Relaxed point defects in Mo4N3 (Imm2)

Each is one defect in a periodic cell, named by the atoms that it adds and removes. Nearby atoms may have rearranged, and its site needn't be the most stable one. Unless it was free, the lattice is the bulk crystal's, which may come from another functional.

Nb in place of one Mo atom (Mo47N36Nb), relaxed in r2SCAN:
84
Lattice="0 -7.0982 -7.4926 8.5649 7.0982 0 17.1298 14.1965 14.9853" pbc="T T T"
Mo 1.425 -4.993 -6.2
Mo 5.708 -0.002 -4.878
N 2.852 -2.126 -4.597
N 5.709 -2.131 -4.595
N 8.565 2.129 -4.602
Mo 1.447 -3.525 -3.755
Mo 12.84 3.549 -3.737
N 4.279 -0.004 -3.281
N 7.13 0 -3.277
Mo 5.709 -1.451 -2.456
Mo 2.856 -1.445 -2.455
Mo 5.693 1.442 -2.455
Nb 8.565 1.432 -2.452
Mo 7.135 3.558 -1.12
Mo 9.995 3.558 -1.12
N 4.273 1.421 -0.847
N 7.123 1.414 -0.829
N 10.007 1.414 -0.829
N 9.992 5.68 -0.849
N 12.852 5.677 -0.847
Mo 11.417 7.101 0.004
Mo 14.262 7.097 0
N 5.709 3.549 0.473
N 11.421 3.549 0.473
N 8.565 3.553 0.468
Mo 4.281 2.102 1.293
Mo 7.134 2.102 1.295
Mo 9.995 2.102 1.295
Mo 7.136 4.994 1.295
Mo 9.994 4.994 1.295
Mo 12.843 4.992 1.292
Mo 8.565 7.096 2.607
Mo 11.422 7.096 2.614
Mo 14.274 7.099 2.612
N 8.565 4.971 2.898
N 11.421 4.967 2.897
N 14.278 4.972 2.896
N 11.419 9.226 2.894
N 14.276 9.227 2.898
N 17.13 9.226 2.891
Mo 15.704 10.645 3.754
Mo 18.556 10.645 3.754
N 10 7.098 4.216
N 12.851 7.094 4.212
N 15.702 7.101 4.213
Mo 8.565 5.632 5.04
Mo 11.421 5.648 5.037
Mo 14.274 5.654 5.037
Mo 11.437 8.54 5.038
Mo 14.275 8.546 5.037
Mo 17.13 8.545 5.036
Mo 12.847 10.647 6.365
Mo 15.701 10.645 6.364
Mo 18.559 10.645 6.364
N 12.857 8.519 6.646
N 15.705 8.52 6.641
N 18.555 8.52 6.641
N 15.703 12.776 6.645
N 18.556 12.776 6.645
N 21.408 12.775 6.645
Mo 17.13 7.101 7.492
Mo 17.13 14.187 7.505
Mo 19.997 14.195 7.493
Mo 22.842 14.199 7.497
N 14.273 10.65 7.964
N 17.13 10.647 7.961
N 19.986 10.65 7.964
Mo 12.849 9.201 8.786
Mo 15.705 9.203 8.785
Mo 15.701 12.097 8.778
Mo 18.558 12.097 8.778
Mo 21.416 12.09 8.785
Mo 17.13 14.197 10.109
Mo 19.985 14.197 10.105
N 17.13 12.063 10.395
N 19.983 16.325 10.39
N 22.84 16.324 10.387
Mo 15.683 10.671 11.23
Mo 21.42 17.746 11.248
N 18.557 14.199 11.706
Mo 17.13 12.755 12.529
Mo 19.984 15.644 12.529
Mo 21.412 17.745 13.858
N 24.268 19.877 14.137

Nb in place of one N atom (Mo48N35Nb), relaxed in r2SCAN:
84
Lattice="0 -7.0982 -7.4926 8.5649 7.0982 0 17.1298 14.1965 14.9853" pbc="T T T"
Mo 1.645 -5.103 -6.327
Mo 5.697 -0.003 -4.876
Mo 8.568 0.044 -4.884
N 2.943 -2.095 -4.642
N 5.746 -2.118 -4.597
Mo 10.488 3.556 -3.476
N 4.284 -0.011 -3.269
N 7.165 0.038 -3.283
Mo 5.727 -1.458 -2.448
Mo 2.884 -1.418 -2.425
Mo 5.684 1.423 -2.42
Mo 8.568 1.45 -2.416
Mo 7.153 3.542 -1.042
Mo 9.983 3.542 -1.042
N 12.87 5.66 -0.851
N 4.281 1.416 -0.848
N 7.121 1.406 -0.807
N 10.015 1.407 -0.808
N 9.993 5.664 -0.823
Mo 11.434 7.042 0.002
Mo 14.275 7.094 0
N 5.713 3.549 0.48
N 8.568 3.544 0.542
N 11.422 3.549 0.48
Mo 4.343 2.094 1.283
Mo 7.159 2.085 1.317
Mo 9.977 2.085 1.317
Mo 7.151 4.996 1.32
Mo 9.985 4.996 1.319
Mo 12.822 4.995 1.282
Mo 11.439 7.095 2.617
Mo 14.264 7.089 2.605
N 8.568 4.983 2.915
N 11.389 4.98 2.896
N 14.193 5.003 2.851
N 11.559 9.187 2.874
N 14.331 9.202 2.897
N 17.133 9.234 2.915
Mo 4.44 3.533 3.7
Mo 12.696 3.533 3.7
Mo 15.726 10.638 3.772
Mo 18.539 10.638 3.772
N 9.971 7.136 4.21
N 12.852 7.087 4.223
N 15.699 7.063 4.207
Mo 11.409 5.641 5.044
Mo 8.568 5.672 5.037
Mo 14.289 8.539 5.04
Mo 17.133 8.521 5.015
Mo 14.251 5.68 5.068
Mo 11.452 8.521 5.072
Mo 12.842 10.641 6.343
Mo 15.703 10.637 6.37
Mo 18.563 10.636 6.37
N 12.854 8.514 6.645
N 15.726 8.495 6.596
N 18.539 8.494 6.596
N 21.395 12.759 6.642
N 15.713 12.764 6.654
N 18.553 12.764 6.654
Mo 22.834 14.14 7.495
Mo 17.134 14.184 7.503
Mo 19.988 14.192 7.492
N 14.216 10.658 7.931
N 20.05 10.658 7.93
N 17.133 10.598 7.972
Mo 15.491 9.093 8.659
Mo 12.792 9.192 8.775
Mo 15.65 12.088 8.779
Mo 18.615 12.089 8.779
Mo 21.443 12.093 8.775
Mo 17.133 14.184 10.094
Mo 20.001 14.187 10.098
Nb 17.133 10.075 10.181
N 17.133 12.199 10.266
N 19.934 16.3 10.389
N 22.706 16.285 10.366
Mo 23.777 17.752 11.51
N 18.567 14.161 11.699
Mo 17.133 12.695 12.512
Mo 19.976 15.637 12.533
Mo 21.424 17.74 13.836
N 24.273 19.86 14.162
Mo 17.132 14.176 14.935
